Relaxed structures from a DFT study of the gas-phase protolysis Ru(EtCp)2 + HI → Ru(EtCp)I + EtCpH; EtCpH: 1-ethylcyclopentadiene

They can include metastable forms and fragments. Learned potentials proposed many of the starting structures.

A free molecule (7 C, 9 H, 1 I and 1 Ru atoms, singlet), relaxed in ωB97X-D3(BJ):
18
pbc="F F F"
Ru -1.506 -0.626 -0.607
C 0.368 1.635 1.687
H 0.784 0.923 2.417
H 0.676 2.644 2
H -0.73 1.579 1.736
C 0.859 1.34 0.272
H 0.489 2.11 -0.424
H 1.962 1.391 0.237
C 0.446 -0.003 -0.259
C 0.278 -0.344 -1.649
H 0.388 0.346 -2.485
C -0.081 -1.729 -1.742
H -0.306 -2.272 -2.659
C -0.15 -2.255 -0.418
H -0.435 -3.271 -0.147
C 0.168 -1.198 0.498
H 0.174 -1.281 1.584
I -3.383 1.012 -0.041

The products' complex (14 C, 19 H, 1 I and 1 Ru atoms, singlet), relaxed in ωB97X-D3(BJ):
35
pbc="F F F"
Ru 0.088 -0.068 0.191
C -1.094 -3.392 -0.885
H -0.665 -3.299 -1.897
H -0.282 -3.253 -0.154
H -1.476 -4.419 -0.783
C -2.199 -2.372 -0.635
H -2.602 -2.506 0.381
H -3.043 -2.541 -1.33
C -1.767 -0.938 -0.764
C -2.649 0.223 -0.313
H -3.456 0.42 -1.047
C -1.57 1.293 -0.35
H -1.69 2.299 0.055
C -0.726 0.997 -1.449
H -0.08 1.689 -1.989
C -0.845 -0.422 -1.702
H -0.279 -0.983 -2.446
C 1.348 3.21 1.653
H 1.804 2.932 2.616
H 0.295 2.888 1.681
H 1.382 4.307 1.575
C 2.079 2.558 0.482
H 3.148 2.835 0.502
H 1.684 2.942 -0.473
C 1.975 1.057 0.469
C 1.767 0.202 1.577
H 1.623 0.518 2.608
C 1.75 -1.174 1.12
H 1.599 -2.048 1.75
C 1.955 -1.165 -0.275
H 1.988 -2.037 -0.928
C 2.049 0.206 -0.689
H 2.206 0.551 -1.712
I -1.216 -0.58 2.49
H -3.1 0.071 0.672
